Relaxed structures from a DFT study of the aqueous cleavage of the Si-O bond of Si(CH=CH2)(OH)2-OSiH3 (a cluster model of a low-k film or a silane's monolayer) by acid hydrolysis with H3O⁺; 3 further explicit waters

They can include metastable forms and fragments. Learned potentials proposed many of the starting structures.

The reactants' complex (2 C, 17 H, 7 O and 2 Si atoms, charge +1, singlet), relaxed in B3LYP-D4 in a continuum of water:
28
pbc="F F F"
C 0.177 0.404 3.918
C -0.139 0.831 2.685
Si 0.059 -0.182 1.165
O 1.033 0.492 0.032
O -1.401 -0.374 0.383
O 0.695 -1.629 1.531
Si 0.951 -3.21 1.139
O 1.13 -0.966 -2.341
O -1.386 -0.494 -2.247
O 0.324 2.894 -1.003
O -1.503 1.966 -2.845
H 0.047 1.037 4.803
H 0.579 -0.6 4.095
H -0.539 1.848 2.57
H 0.806 1.391 -0.323
H -2.176 -0.684 0.878
H 1.535 -3.303 -0.221
H 1.888 -3.778 2.134
H -0.336 -3.946 1.176
H 1.303 -0.491 -1.495
H 1.378 -1.89 -2.171
H -1.504 -0.486 -1.246
H -1.455 0.502 -2.544
H -0.401 -0.763 -2.382
H -0.092 3.475 -0.345
H 1.071 3.407 -1.353
H -0.836 2.383 -2.246
H -1.207 2.163 -3.748

The products' complex (2 C, 17 H, 7 O and 2 Si atoms, charge +1, singlet), relaxed in B3LYP-D4 in a continuum of water:
28
pbc="F F F"
C -1.801 -1.512 3.366
C -0.663 -1.813 2.718
Si -0.199 -1.108 1.087
O 0.124 -2.262 -0.041
O 1.149 -0.162 1.152
O -0.723 1.92 -1.101
Si -0.326 3.343 -0.326
O 0.873 0.578 -2.665
O 2.793 0.221 -1.029
O -0.111 -1.774 -2.742
O -1.389 -0.16 0.452
H -2.534 -0.81 2.953
H -2.049 -1.955 4.337
H 0.033 -2.524 3.185
H 0.716 -3.002 0.168
H 1.204 0.551 1.809
H 0.334 4.188 -1.344
H -1.549 4.009 0.186
H 0.595 3.076 0.806
H 1.698 0.458 -2.052
H 0.231 1.146 -2.127
H 0.442 -0.358 -2.746
H 3.348 1.006 -0.899
H 2.291 0.107 -0.187
H -0.095 -2.033 -1.79
H -1.044 -1.808 -3.006
H -1.054 1.171 -0.539
H -2.297 -0.492 0.376

An intermediate (2 C, 17 H, 7 O and 2 Si atoms, charge +1, singlet), relaxed in B3LYP-D4 in a continuum of water:
28
pbc="F F F"
C 0.237 -0.445 2.434
C 0.739 0.368 1.491
Si 0.619 0.11 -0.344
O 1.2 -1.279 -1.039
O 0.044 1.349 -1.26
O -1.021 -0.786 -0.259
Si -1.419 -2.281 -0.96
O 2.371 0.909 -0.62
O -2.899 0.541 0.714
O 4.238 0.025 0.954
O -2.659 1.918 -1.614
H -0.334 -1.345 2.182
H 0.38 -0.247 3.502
H 1.307 1.246 1.828
H 2.074 -1.258 -1.453
H -0.923 1.455 -1.401
H -2.865 -2.425 -0.679
H -1.184 -2.235 -2.416
H -0.66 -3.363 -0.308
H -1.802 -0.256 0.213
H 2.394 1.88 -0.618
H 3.121 0.581 -0.019
H -2.618 1.055 1.488
H -2.974 1.187 -0.031
H 3.822 -0.366 1.74
H 4.75 -0.698 0.557
H -3.131 1.492 -2.348
H -2.809 2.869 -1.733
